Relaxed structures from a DFT study of an adlayer of NH3 on Ru/Si-terminated CsCl-type RuSi(110)

They can include metastable forms and reference structures, such as a clean host or a free molecule. Learned potentials proposed many of the starting structures, and made any amorphous part.

A slab (H3NRu32Si32), relaxed in rev-vdW-DF2 with the first 32 atoms held:
68
Lattice="10.1525 0 0 -3.3842 9.5719 0 0 0 22.5" pbc="T T F"
Ru 0.846 1.196 6
Si 3.384 1.196 6
Ru 5.922 1.196 6
Si 8.46 1.196 6
Si 0 3.59 6
Ru 2.538 3.59 6
Si 5.076 3.59 6
Ru 7.614 3.59 6
Ru -0.846 5.982 6
Si 1.692 5.982 6
Ru 4.23 5.982 6
Si 6.768 5.982 6
Si -1.692 8.375 6
Ru 0.846 8.375 6
Si 3.384 8.375 6
Ru 5.922 8.375 6
Si 0 0 8.072
Ru 2.538 0 8.072
Si 5.076 0 8.072
Ru 7.614 0 8.072
Ru -0.846 2.393 8.072
Si 1.692 2.393 8.072
Ru 4.23 2.393 8.072
Si 6.768 2.393 8.072
Si -1.692 4.786 8.072
Ru 0.846 4.786 8.072
Si 3.384 4.786 8.072
Ru 5.922 4.786 8.072
Ru -2.538 7.179 8.072
Si 0 7.179 8.072
Ru 2.538 7.179 8.072
Si 5.076 7.179 8.072
Ru 0.843 1.199 10.084
Ru 5.929 1.198 10.093
Ru 2.537 3.596 10.093
Ru 7.574 3.619 10.118
Ru -0.844 5.976 10.092
Ru 4.272 5.954 10.119
Ru 0.849 8.374 10.083
Ru 5.916 8.375 10.092
Si 3.381 1.193 10.173
Si 8.463 1.194 10.183
Si 0.002 3.588 10.184
Si 5.07 3.58 10.207
Si 1.689 5.984 10.183
Si 6.775 5.992 10.207
Si -1.689 8.38 10.171
Si 3.382 8.376 10.183
Ru 2.537 0 12.115
Ru 4.213 2.368 12.125
Ru 9.3 2.396 12.119
Ru 0.846 4.785 12.135
Ru -2.519 7.205 12.123
Ru 2.541 7.176 12.118
Ru 4.23 9.57 12.135
Si 6.765 2.367 12.221
Si -1.669 4.797 12.224
Si 3.362 4.776 12.223
Ru 5.922 4.788 12.244
Si 5.078 7.202 12.226
Si 0.006 0.017 12.29
Si 1.676 2.38 12.289
Si 0.014 7.192 12.29
Si 1.683 9.552 12.289
N 5.962 4.797 14.473
H 6.524 4.024 14.84
H 6.374 5.675 14.805
H 5.019 4.716 14.863

A slab (H6N2Ru32Si32), relaxed in rev-vdW-DF2 with the first 32 atoms held:
72
Lattice="10.1525 0 0 -3.3842 9.5719 0 0 0 22.5" pbc="T T F"
Ru 0.846 1.196 6
Si 3.384 1.196 6
Ru 5.922 1.196 6
Si 8.46 1.196 6
Si 0 3.59 6
Ru 2.538 3.59 6
Si 5.076 3.59 6
Ru 7.614 3.59 6
Ru -0.846 5.982 6
Si 1.692 5.982 6
Ru 4.23 5.982 6
Si 6.768 5.982 6
Si -1.692 8.375 6
Ru 0.846 8.375 6
Si 3.384 8.375 6
Ru 5.922 8.375 6
Si 0 0 8.072
Ru 2.538 0 8.072
Si 5.076 0 8.072
Ru 7.614 0 8.072
Ru -0.846 2.393 8.072
Si 1.692 2.393 8.072
Ru 4.23 2.393 8.072
Si 6.768 2.393 8.072
Si -1.692 4.786 8.072
Ru 0.846 4.786 8.072
Si 3.384 4.786 8.072
Ru 5.922 4.786 8.072
Ru -2.538 7.179 8.072
Si 0 7.179 8.072
Ru 2.538 7.179 8.072
Si 5.076 7.179 8.072
Ru 0.88 1.172 10.112
Ru 5.929 1.192 10.097
Ru 2.531 3.594 10.098
Ru 7.58 3.613 10.111
Ru -0.839 5.977 10.097
Ru 4.264 5.958 10.112
Ru 0.812 8.399 10.111
Ru 5.916 8.38 10.098
Si 3.389 1.203 10.188
Si 8.463 1.199 10.184
Si 0 3.588 10.183
Si 5.072 3.583 10.191
Si 1.694 5.985 10.184
Si 6.773 5.989 10.188
Si -1.697 8.369 10.191
Si 3.384 8.374 10.183
Ru 7.615 0.001 12.141
Ru -0.847 2.397 12.116
Ru 4.231 2.391 12.123
Ru 0.847 4.788 12.141
Ru -2.538 7.177 12.123
Ru 2.538 7.183 12.115
Ru 2.538 -0.001 12.219
Si 10.136 0.012 12.237
Si 1.679 2.407 12.235
Si 6.784 2.381 12.232
Si -1.674 4.78 12.231
Si 3.369 4.798 12.238
Ru 5.921 4.786 12.219
Si 0.016 7.168 12.234
Si 5.063 7.192 12.236
Si 1.709 9.565 12.232
N 5.925 4.743 14.453
N -0.857 9.533 14.453
H 2.204 0.855 14.835
H 5.226 4.067 14.775
H 6.84 4.46 14.815
H 5.691 5.663 14.836
H -1.493 8.794 14.769
H 0.077 9.337 14.823

A slab (H6N2Ru32Si32), relaxed in rev-vdW-DF2 with the first 32 atoms held:
72
Lattice="10.1525 0 0 -3.3842 9.5719 0 0 0 22.5" pbc="T T F"
Ru 0.846 1.196 6
Si 3.384 1.196 6
Ru 5.922 1.196 6
Si 8.46 1.196 6
Si 0 3.59 6
Ru 2.538 3.59 6
Si 5.076 3.59 6
Ru 7.614 3.59 6
Ru -0.846 5.982 6
Si 1.692 5.982 6
Ru 4.23 5.982 6
Si 6.768 5.982 6
Si -1.692 8.375 6
Ru 0.846 8.375 6
Si 3.384 8.375 6
Ru 5.922 8.375 6
Si 0 0 8.072
Ru 2.538 0 8.072
Si 5.076 0 8.072
Ru 7.614 0 8.072
Ru -0.846 2.393 8.072
Si 1.692 2.393 8.072
Ru 4.23 2.393 8.072
Si 6.768 2.393 8.072
Si -1.692 4.786 8.072
Ru 0.846 4.786 8.072
Si 3.384 4.786 8.072
Ru 5.922 4.786 8.072
Ru -2.538 7.179 8.072
Si 0 7.179 8.072
Ru 2.538 7.179 8.072
Si 5.076 7.179 8.072
Ru 0.84 1.202 10.098
Ru 5.888 1.222 10.112
Ru 2.572 3.567 10.111
Ru 7.621 3.585 10.098
Ru -0.879 6.007 10.112
Ru 4.224 5.988 10.098
Ru 0.853 8.371 10.098
Ru 5.958 8.351 10.112
Si 3.379 1.19 10.189
Si 8.458 1.194 10.183
Si 0.001 3.59 10.184
Si 5.081 3.596 10.191
Si 1.69 5.98 10.185
Si 6.764 5.976 10.189
Si -1.687 8.382 10.191
Si 3.385 8.377 10.183
Ru 2.539 0.001 12.124
Ru 9.304 2.39 12.141
Ru 0.844 4.784 12.117
Ru 5.923 4.787 12.124
Ru 2.538 7.179 12.141
Ru 4.229 9.57 12.114
Si 10.136 0.009 12.237
Si 1.673 2.399 12.232
Ru 4.231 2.393 12.218
Si 6.782 2.381 12.237
Si -1.68 4.77 12.232
Si 3.369 4.799 12.233
Ru -2.538 7.179 12.218
Si 0.018 7.169 12.234
Si 5.061 7.188 12.235
Si 1.705 9.56 12.235
N 4.221 2.436 14.452
N -2.495 7.185 14.453
H 4.395 1.503 14.835
H 3.324 2.775 14.81
H 4.96 3.067 14.778
H -1.879 6.45 14.811
H 6.719 7.041 14.835
H -2.143 8.091 14.778

A slab (H6N2Ru32Si32), relaxed in rev-vdW-DF2 with the first 32 atoms held:
72
Lattice="10.1525 0 0 -3.3842 9.5719 0 0 0 22.5" pbc="T T F"
Ru 0.846 1.196 6
Si 3.384 1.196 6
Ru 5.922 1.196 6
Si 8.46 1.196 6
Si 0 3.59 6
Ru 2.538 3.59 6
Si 5.076 3.59 6
Ru 7.614 3.59 6
Ru -0.846 5.982 6
Si 1.692 5.982 6
Ru 4.23 5.982 6
Si 6.768 5.982 6
Si -1.692 8.375 6
Ru 0.846 8.375 6
Si 3.384 8.375 6
Ru 5.922 8.375 6
Si 0 0 8.072
Ru 2.538 0 8.072
Si 5.076 0 8.072
Ru 7.614 0 8.072
Ru -0.846 2.393 8.072
Si 1.692 2.393 8.072
Ru 4.23 2.393 8.072
Si 6.768 2.393 8.072
Si -1.692 4.786 8.072
Ru 0.846 4.786 8.072
Si 3.384 4.786 8.072
Ru 5.922 4.786 8.072
Ru -2.538 7.179 8.072
Si 0 7.179 8.072
Ru 2.538 7.179 8.072
Si 5.076 7.179 8.072
Ru 0.846 1.196 10.096
Ru 5.922 1.196 10.081
Ru 2.495 3.62 10.11
Ru 7.618 3.595 10.095
Ru -0.846 5.982 10.147
Ru 4.23 5.983 10.096
Ru 5.965 8.345 10.11
Ru 0.842 8.371 10.095
Si 3.393 1.198 10.171
Si 8.452 1.195 10.171
Si -0.009 3.582 10.206
Si 5.078 3.581 10.171
Si 1.696 5.994 10.206
Si 6.764 5.972 10.206
Si -1.683 8.383 10.206
Si 3.383 8.384 10.171
Ru 2.558 0.023 12.133
Ru 4.224 2.398 12.11
Ru 9.286 2.371 12.132
Ru 5.908 4.76 12.132
Ru 2.553 7.206 12.132
Ru 4.238 9.567 12.11
Si -0.006 0.015 12.217
Si 1.699 2.378 12.217
Ru 0.839 4.792 12.235
Si 3.401 4.785 12.217
Si 8.436 4.752 12.203
Ru -2.529 7.174 12.236
Si 0.025 7.214 12.203
Si 5.06 7.18 12.217
Si 5.096 0.028 12.323
Si 6.749 2.366 12.324
N 0.979 4.702 14.46
N 7.491 7.281 14.46
H 1.774 4.121 14.747
H 6.666 7.82 14.746
H 1.119 5.643 14.842
H -1.831 7.745 14.838
H 0.128 4.294 14.855
H 7.41 6.342 14.86

A slab (H6N2Ru32Si32), relaxed in rev-vdW-DF2 with the first 32 atoms held:
72
Lattice="10.1525 0 0 -3.3842 9.5719 0 0 0 22.5" pbc="T T F"
Ru 0.846 1.196 6
Si 3.384 1.196 6
Ru 5.922 1.196 6
Si 8.46 1.196 6
Si 0 3.59 6
Ru 2.538 3.59 6
Si 5.076 3.59 6
Ru 7.614 3.59 6
Ru -0.846 5.982 6
Si 1.692 5.982 6
Ru 4.23 5.982 6
Si 6.768 5.982 6
Si -1.692 8.375 6
Ru 0.846 8.375 6
Si 3.384 8.375 6
Ru 5.922 8.375 6
Si 0 0 8.072
Ru 2.538 0 8.072
Si 5.076 0 8.072
Ru 7.614 0 8.072
Ru -0.846 2.393 8.072
Si 1.692 2.393 8.072
Ru 4.23 2.393 8.072
Si 6.768 2.393 8.072
Si -1.692 4.786 8.072
Ru 0.846 4.786 8.072
Si 3.384 4.786 8.072
Ru 5.922 4.786 8.072
Ru -2.538 7.179 8.072
Si 0 7.179 8.072
Ru 2.538 7.179 8.072
Si 5.076 7.179 8.072
Ru 0.842 1.192 10.095
Ru 5.965 1.166 10.11
Ru 2.538 3.589 10.081
Ru 7.614 3.59 10.096
Ru -0.889 6.013 10.11
Ru 4.234 5.987 10.095
Ru 0.846 8.376 10.096
Ru 5.922 8.375 10.147
Si 3.383 1.205 10.171
Si 8.47 1.204 10.206
Si 0.009 3.591 10.171
Si 5.068 3.588 10.171
Si 1.694 5.974 10.171
Si 6.759 5.975 10.206
Si -1.688 8.387 10.206
Si 3.38 8.364 10.206
Ru 2.552 0.027 12.132
Ru -0.826 2.416 12.132
Ru 4.238 2.388 12.11
Ru 0.839 4.791 12.11
Ru 5.902 4.764 12.133
Ru 2.523 7.152 12.132
Si 0.024 0.035 12.203
Si 5.06 0.001 12.216
Si 6.762 2.408 12.217
Si -1.686 4.771 12.217
Si 5.052 7.144 12.203
Si 0.016 7.178 12.217
Ru 7.607 7.184 12.235
Ru 4.238 9.566 12.236
Si 1.712 2.421 12.323
Si 3.365 4.758 12.324
N 7.482 0.092 14.46
N -2.407 7.094 14.46
H 6.673 0.654 14.745
H -1.615 6.51 14.748
H 8.324 0.527 14.849
H -2.265 8.033 14.842
H 3.985 8.724 14.849
H 6.892 6.688 14.854

A slab (H9N3Ru32Si32), relaxed in rev-vdW-DF2 with the first 32 atoms held:
76
Lattice="10.1525 0 0 -3.3842 9.5719 0 0 0 22.5" pbc="T T F"
Ru 0.846 1.196 6
Si 3.384 1.196 6
Ru 5.922 1.196 6
Si 8.46 1.196 6
Si 0 3.59 6
Ru 2.538 3.59 6
Si 5.076 3.59 6
Ru 7.614 3.59 6
Ru -0.846 5.982 6
Si 1.692 5.982 6
Ru 4.23 5.982 6
Si 6.768 5.982 6
Si -1.692 8.375 6
Ru 0.846 8.375 6
Si 3.384 8.375 6
Ru 5.922 8.375 6
Si 0 0 8.072
Ru 2.538 0 8.072
Si 5.076 0 8.072
Ru 7.614 0 8.072
Ru -0.846 2.393 8.072
Si 1.692 2.393 8.072
Ru 4.23 2.393 8.072
Si 6.768 2.393 8.072
Si -1.692 4.786 8.072
Ru 0.846 4.786 8.072
Si 3.384 4.786 8.072
Ru 5.922 4.786 8.072
Ru -2.538 7.179 8.072
Si 0 7.179 8.072
Ru 2.538 7.179 8.072
Si 5.076 7.179 8.072
Ru 0.851 1.196 10.099
Ru 5.921 1.197 10.135
Ru 2.539 3.588 10.135
Ru 7.609 3.59 10.099
Ru -0.813 5.959 10.107
Ru 4.232 5.978 10.099
Ru 0.844 8.38 10.099
Ru 5.889 8.399 10.107
Si 3.382 1.194 10.204
Si 8.463 1.199 10.191
Si -0.003 3.587 10.19
Si 5.078 3.592 10.204
Si 1.693 5.987 10.19
Si 6.771 5.986 10.169
Si -1.695 8.372 10.167
Si 3.383 8.372 10.19
Ru -0.845 2.393 12.132
Ru 5.935 4.803 12.14
Ru -2.539 7.18 12.105
Ru 2.538 7.179 12.132
Ru -0.858 9.554 12.14
Ru 7.611 0.002 12.217
Si 1.672 2.371 12.205
Ru 4.23 2.394 12.225
Si 6.79 2.416 12.203
Ru 0.846 4.786 12.216
Si 3.398 4.814 12.202
Si 8.441 4.795 12.234
Si -0.014 7.195 12.236
Si 5.09 7.163 12.232
Si 1.677 9.546 12.206
Si -3.364 9.565 12.234
N 4.222 2.376 14.477
N 0.741 4.862 14.46
N 4.351 9.489 14.461
H 7.895 0.859 14.833
H 3.558 1.664 14.799
H 3.947 3.291 14.847
H 0.673 3.913 14.841
H 1.578 5.326 14.828
H -0.082 5.392 14.765
H 5.129 8.89 14.756
H 3.483 9.103 14.845
H 5.15 2.157 14.851

A slab (H9N3Ru32Si32), relaxed in rev-vdW-DF2 with the first 32 atoms held:
76
Lattice="10.1525 0 0 -3.3842 9.5719 0 0 0 22.5" pbc="T T F"
Ru 0.846 1.196 6
Si 3.384 1.196 6
Ru 5.922 1.196 6
Si 8.46 1.196 6
Si 0 3.59 6
Ru 2.538 3.59 6
Si 5.076 3.59 6
Ru 7.614 3.59 6
Ru -0.846 5.982 6
Si 1.692 5.982 6
Ru 4.23 5.982 6
Si 6.768 5.982 6
Si -1.692 8.375 6
Ru 0.846 8.375 6
Si 3.384 8.375 6
Ru 5.922 8.375 6
Si 0 0 8.072
Ru 2.538 0 8.072
Si 5.076 0 8.072
Ru 7.614 0 8.072
Ru -0.846 2.393 8.072
Si 1.692 2.393 8.072
Ru 4.23 2.393 8.072
Si 6.768 2.393 8.072
Si -1.692 4.786 8.072
Ru 0.846 4.786 8.072
Si 3.384 4.786 8.072
Ru 5.922 4.786 8.072
Ru -2.538 7.179 8.072
Si 0 7.179 8.072
Ru 2.538 7.179 8.072
Si 5.076 7.179 8.072
Ru 0.88 1.174 10.115
Ru 5.923 1.194 10.143
Ru 2.574 3.561 10.112
Ru 7.615 3.584 10.089
Ru -0.842 5.984 10.085
Ru 4.226 5.987 10.091
Ru 0.819 8.401 10.115
Ru 5.882 8.408 10.107
Si 3.389 1.197 10.229
Si 8.464 1.209 10.204
Si -0.002 3.594 10.176
Si 5.084 3.596 10.199
Si 1.686 5.98 10.173
Si 6.774 5.983 10.156
Si -1.691 8.367 10.197
Si 3.374 8.367 10.204
Ru -0.829 2.409 12.131
Ru 0.851 4.774 12.117
Ru 5.945 4.816 12.117
Ru 2.513 7.162 12.132
Ru 7.589 7.166 12.11
Ru 7.603 0.004 12.227
Si 1.678 2.404 12.222
Ru 4.254 2.409 12.233
Si 6.807 2.438 12.21
Si 3.378 4.816 12.209
Si 5.076 7.162 12.231
Si 1.686 9.55 12.195
Ru -0.847 9.553 12.225
Si 6.763 9.568 12.184
Si -1.684 4.794 12.335
Si -0.015 7.125 12.254
N 4.244 2.67 14.472
N -1.013 9.385 14.477
N 4.366 9.477 14.458
H -1.631 8.575 14.614
H 4.939 3.402 14.664
H 5.153 8.878 14.731
H 7.91 0.845 14.835
H 3.334 3.009 14.803
H 1.931 0.63 14.914
H 3.51 9.079 14.855
H -0.123 9.178 14.942
H 4.504 1.833 15

A slab (H9N3Ru32Si32), relaxed in rev-vdW-DF2 with the first 32 atoms held:
76
Lattice="10.1525 0 0 -3.3842 9.5719 0 0 0 22.5" pbc="T T F"
Ru 0.846 1.196 6
Si 3.384 1.196 6
Ru 5.922 1.196 6
Si 8.46 1.196 6
Si 0 3.59 6
Ru 2.538 3.59 6
Si 5.076 3.59 6
Ru 7.614 3.59 6
Ru -0.846 5.982 6
Si 1.692 5.982 6
Ru 4.23 5.982 6
Si 6.768 5.982 6
Si -1.692 8.375 6
Ru 0.846 8.375 6
Si 3.384 8.375 6
Ru 5.922 8.375 6
Si 0 0 8.072
Ru 2.538 0 8.072
Si 5.076 0 8.072
Ru 7.614 0 8.072
Ru -0.846 2.393 8.072
Si 1.692 2.393 8.072
Ru 4.23 2.393 8.072
Si 6.768 2.393 8.072
Si -1.692 4.786 8.072
Ru 0.846 4.786 8.072
Si 3.384 4.786 8.072
Ru 5.922 4.786 8.072
Ru -2.538 7.179 8.072
Si 0 7.179 8.072
Ru 2.538 7.179 8.072
Si 5.076 7.179 8.072
Ru 0.81 1.222 10.114
Ru 5.891 1.223 10.111
Ru 2.568 3.565 10.113
Ru 7.652 3.563 10.114
Ru -0.881 6.004 10.111
Ru 4.229 5.983 10.097
Ru 0.85 8.373 10.093
Ru 5.956 8.355 10.113
Si 3.377 1.189 10.19
Si 8.454 1.184 10.2
Si 0.009 3.599 10.2
Si 5.08 3.599 10.194
Si 1.694 5.982 10.178
Si 6.761 5.976 10.194
Si -1.687 8.384 10.189
Si 3.385 8.373 10.178
Ru 2.538 -0.001 12.123
Ru 0.849 4.807 12.123
Ru 5.936 4.776 12.13
Ru 2.543 7.175 12.131
Ru 4.211 9.562 12.123
Ru -0.834 2.385 12.219
Si 1.694 2.404 12.216
Ru 4.219 2.397 12.212
Si 6.765 2.384 12.205
Si -1.685 4.792 12.204
Si 0.021 7.181 12.238
Ru 7.607 7.188 12.212
Si 1.697 9.552 12.238
Si 6.759 9.567 12.216
Si 3.378 4.803 12.253
Si 5.058 7.179 12.253
N 4.288 2.338 14.45
N -2.471 7.135 14.45
N 9.228 2.449 14.463
H 9.117 1.499 14.832
H 5.075 1.767 14.773
H 3.421 1.928 14.81
H -0.065 2.867 14.833
H 8.43 3.015 14.769
H 4.396 3.288 14.816
H -1.644 6.622 14.773
H 6.842 6.668 14.807
H -2.427 8.089 14.82

A slab (H9N3Ru32Si32), relaxed in rev-vdW-DF2 with the first 32 atoms held:
76
Lattice="10.1525 0 0 -3.3842 9.5719 0 0 0 22.5" pbc="T T F"
Ru 0.846 1.196 6
Si 3.384 1.196 6
Ru 5.922 1.196 6
Si 8.46 1.196 6
Si 0 3.59 6
Ru 2.538 3.59 6
Si 5.076 3.59 6
Ru 7.614 3.59 6
Ru -0.846 5.982 6
Si 1.692 5.982 6
Ru 4.23 5.982 6
Si 6.768 5.982 6
Si -1.692 8.375 6
Ru 0.846 8.375 6
Si 3.384 8.375 6
Ru 5.922 8.375 6
Si 0 0 8.072
Ru 2.538 0 8.072
Si 5.076 0 8.072
Ru 7.614 0 8.072
Ru -0.846 2.393 8.072
Si 1.692 2.393 8.072
Ru 4.23 2.393 8.072
Si 6.768 2.393 8.072
Si -1.692 4.786 8.072
Ru 0.846 4.786 8.072
Si 3.384 4.786 8.072
Ru 5.922 4.786 8.072
Ru -2.538 7.179 8.072
Si 0 7.179 8.072
Ru 2.538 7.179 8.072
Si 5.076 7.179 8.072
Ru 0.809 1.223 10.114
Ru 5.892 1.221 10.113
Ru 2.57 3.563 10.111
Ru 7.651 3.564 10.114
Ru -0.88 6.003 10.113
Ru 4.226 5.985 10.093
Ru 0.847 8.375 10.097
Ru 5.957 8.354 10.111
Si 3.38 1.187 10.194
Si 8.451 1.187 10.2
Si 0.006 3.602 10.2
Si 5.083 3.597 10.19
Si 1.691 5.984 10.178
Si 6.764 5.974 10.189
Si -1.685 8.382 10.194
Si 3.382 8.375 10.177
Ru 2.525 0.01 12.13
Ru 0.864 4.796 12.123
Ru 5.923 4.786 12.123
Ru 2.533 7.182 12.131
Ru 4.226 9.551 12.123
Si 1.695 2.402 12.205
Ru 4.241 2.389 12.212
Si 6.767 2.382 12.216
Ru 9.295 2.401 12.219
Si -1.683 4.791 12.216
Si 3.379 4.806 12.239
Ru -2.531 7.171 12.212
Si 5.056 7.177 12.239
Si 6.761 9.566 12.205
Si 0.018 7.179 12.252
Si 1.698 9.555 12.252
N 4.18 2.45 14.45
N 7.548 7.218 14.45
N -0.775 2.34 14.463
H 4.117 1.498 14.823
H 0.028 1.782 14.773
H 8.521 1.913 14.83
H 5.031 2.901 14.801
H 3.37 2.988 14.775
H -0.675 3.29 14.833
H 7.469 6.263 14.813
H -1.75 7.652 14.812
H 6.739 7.757 14.774

A slab (H12N4Ru32Si32), relaxed in rev-vdW-DF2 with the first 32 atoms held:
80
Lattice="10.1525 0 0 -3.3842 9.5719 0 0 0 22.5" pbc="T T F"
Ru 0.846 1.196 6
Si 3.384 1.196 6
Ru 5.922 1.196 6
Si 8.46 1.196 6
Si 0 3.59 6
Ru 2.538 3.59 6
Si 5.076 3.59 6
Ru 7.614 3.59 6
Ru -0.846 5.982 6
Si 1.692 5.982 6
Ru 4.23 5.982 6
Si 6.768 5.982 6
Si -1.692 8.375 6
Ru 0.846 8.375 6
Si 3.384 8.375 6
Ru 5.922 8.375 6
Si 0 0 8.072
Ru 2.538 0 8.072
Si 5.076 0 8.072
Ru 7.614 0 8.072
Ru -0.846 2.393 8.072
Si 1.692 2.393 8.072
Ru 4.23 2.393 8.072
Si 6.768 2.393 8.072
Si -1.692 4.786 8.072
Ru 0.846 4.786 8.072
Si 3.384 4.786 8.072
Ru 5.922 4.786 8.072
Ru -2.538 7.179 8.072
Si 0 7.179 8.072
Ru 2.538 7.179 8.072
Si 5.076 7.179 8.072
Ru 0.813 1.22 10.113
Ru 5.892 1.218 10.115
Ru 2.571 3.566 10.113
Ru 7.644 3.568 10.115
Ru -0.876 6.004 10.115
Ru 4.197 6.006 10.113
Ru 0.876 8.354 10.115
Ru 5.955 8.352 10.112
Si 3.379 1.185 10.191
Si 8.451 1.188 10.191
Si 0.004 3.6 10.192
Si 5.085 3.597 10.192
Si 1.683 5.974 10.191
Si 6.764 5.971 10.191
Si -1.684 8.383 10.192
Si 3.388 8.386 10.192
Ru 2.527 0.007 12.129
Ru 0.856 4.778 12.129
Ru 5.911 4.793 12.129
Ru 4.24 9.564 12.129
Si 5.075 -0.001 12.224
Si 10.152 -0.001 12.209
Si 1.692 2.392 12.209
Ru 4.243 2.383 12.208
Si 6.768 2.392 12.224
Ru 9.293 2.402 12.208
Si 3.383 4.785 12.209
Si 8.459 4.786 12.224
Ru -2.525 7.169 12.208
Si 0 7.178 12.224
Ru 2.524 7.188 12.208
Si 5.076 7.178 12.209
N -0.763 2.351 14.447
N 4.162 2.455 14.447
N 2.621 7.137 14.447
N 7.546 7.241 14.447
H 4.123 1.504 14.825
H -0.005 1.733 14.757
H 8.503 2.002 14.826
H 4.996 2.938 14.797
H 3.329 2.968 14.757
H -0.582 3.298 14.796
H 7.506 6.289 14.825
H 3.378 6.519 14.757
H 1.734 6.789 14.826
H -1.772 7.723 14.798
H 6.714 7.755 14.757
H 2.804 8.084 14.796

A slab (H12N4Ru32Si32), relaxed in rev-vdW-DF2 with the first 32 atoms held:
80
Lattice="10.1525 0 0 -3.3842 9.5719 0 0 0 22.5" pbc="T T F"
Ru 0.846 1.196 6
Si 3.384 1.196 6
Ru 5.922 1.196 6
Si 8.46 1.196 6
Si 0 3.59 6
Ru 2.538 3.59 6
Si 5.076 3.59 6
Ru 7.614 3.59 6
Ru -0.846 5.982 6
Si 1.692 5.982 6
Ru 4.23 5.982 6
Si 6.768 5.982 6
Si -1.692 8.375 6
Ru 0.846 8.375 6
Si 3.384 8.375 6
Ru 5.922 8.375 6
Si 0 0 8.072
Ru 2.538 0 8.072
Si 5.076 0 8.072
Ru 7.614 0 8.072
Ru -0.846 2.393 8.072
Si 1.692 2.393 8.072
Ru 4.23 2.393 8.072
Si 6.768 2.393 8.072
Si -1.692 4.786 8.072
Ru 0.846 4.786 8.072
Si 3.384 4.786 8.072
Ru 5.922 4.786 8.072
Ru -2.538 7.179 8.072
Si 0 7.179 8.072
Ru 2.538 7.179 8.072
Si 5.076 7.179 8.072
Ru 0.846 1.197 10.127
Ru 5.921 1.198 10.099
Ru 2.537 3.591 10.099
Ru 7.614 3.59 10.127
Ru -0.848 5.984 10.099
Ru 4.23 5.983 10.127
Ru 0.846 8.376 10.127
Ru 5.921 8.377 10.099
Si 3.383 1.195 10.191
Si 8.462 1.198 10.191
Si -0.001 3.588 10.191
Si 5.077 3.591 10.191
Si 1.693 5.984 10.191
Si 6.767 5.981 10.191
Si -1.691 8.377 10.191
Si 3.383 8.374 10.191
Ru 7.608 0.005 12.139
Ru 4.223 2.397 12.139
Ru 0.84 4.791 12.139
Ru 7.607 7.183 12.139
Si 5.095 0.026 12.205
Ru -0.83 2.385 12.21
Si 1.713 2.417 12.206
Si 6.753 2.365 12.206
Si -1.674 4.812 12.205
Si 3.366 4.76 12.205
Ru 5.935 4.774 12.21
Si -0.016 7.151 12.206
Ru 2.554 7.171 12.21
Si 5.097 7.203 12.206
Si 6.75 9.546 12.206
Ru -0.833 9.56 12.21
N 2.484 0.028 14.48
N 9.262 2.435 14.48
N 5.868 4.814 14.48
N 2.493 7.22 14.48
H 1.615 0.445 14.826
H 3.273 0.585 14.829
H 8.999 1.506 14.829
H 0.03 2.702 14.845
H 8.581 3.117 14.826
H 5.926 3.857 14.846
H 4.996 5.225 14.826
H 6.654 5.374 14.829
H 2.231 6.291 14.829
H 3.413 7.488 14.846
H 1.811 7.902 14.826
H -0.847 8.643 14.846

A slab (H12N4Ru32Si32), relaxed in rev-vdW-DF2 with the first 32 atoms held:
80
Lattice="10.1525 0 0 -3.3842 9.5719 0 0 0 22.5" pbc="T T F"
Ru 0.846 1.196 6
Si 3.384 1.196 6
Ru 5.922 1.196 6
Si 8.46 1.196 6
Si 0 3.59 6
Ru 2.538 3.59 6
Si 5.076 3.59 6
Ru 7.614 3.59 6
Ru -0.846 5.982 6
Si 1.692 5.982 6
Ru 4.23 5.982 6
Si 6.768 5.982 6
Si -1.692 8.375 6
Ru 0.846 8.375 6
Si 3.384 8.375 6
Ru 5.922 8.375 6
Si 0 0 8.072
Ru 2.538 0 8.072
Si 5.076 0 8.072
Ru 7.614 0 8.072
Ru -0.846 2.393 8.072
Si 1.692 2.393 8.072
Ru 4.23 2.393 8.072
Si 6.768 2.393 8.072
Si -1.692 4.786 8.072
Ru 0.846 4.786 8.072
Si 3.384 4.786 8.072
Ru 5.922 4.786 8.072
Ru -2.538 7.179 8.072
Si 0 7.179 8.072
Ru 2.538 7.179 8.072
Si 5.076 7.179 8.072
Ru 0.88 1.176 10.106
Ru 5.92 1.197 10.095
Ru 2.508 3.615 10.114
Ru 7.584 3.614 10.106
Ru -0.812 5.963 10.114
Ru 4.23 5.981 10.135
Ru 0.845 8.375 10.135
Ru 5.924 8.373 10.095
Si 3.387 1.202 10.191
Si 8.462 1.198 10.157
Si -0.004 3.585 10.19
Si 5.072 3.584 10.194
Si 1.699 5.993 10.223
Si 6.773 5.987 10.191
Si -1.696 8.37 10.194
Si 3.387 8.379 10.2
Ru 7.632 0.025 12.125
Ru 4.221 2.396 12.134
Ru 9.297 2.379 12.109
Ru -2.533 7.171 12.134
Si 5.093 0.04 12.206
Si 10.132 0.002 12.245
Si 1.685 2.386 12.202
Si 6.777 2.374 12.245
Ru 0.84 4.779 12.217
Si 3.382 4.766 12.205
Ru 5.918 4.785 12.211
Si 8.456 4.777 12.202
Si -0.019 7.17 12.205
Ru 2.552 7.198 12.225
Si 5.108 7.207 12.206
Ru -0.845 9.568 12.211
N 2.425 0.077 14.457
N 0.713 4.598 14.471
N 6.03 4.704 14.457
N 2.666 7.364 14.491
H 0.125 3.765 14.612
H 3.25 8.193 14.661
H 3.278 0.508 14.829
H 1.62 0.639 14.755
H 6.83 4.134 14.756
H 5.174 4.278 14.829
H 6.149 5.652 14.83
H -1.072 8.7 14.831
H 1.621 4.427 14.918
H 0.247 5.396 14.917
H 3.118 6.559 14.938
H 1.756 7.519 14.937
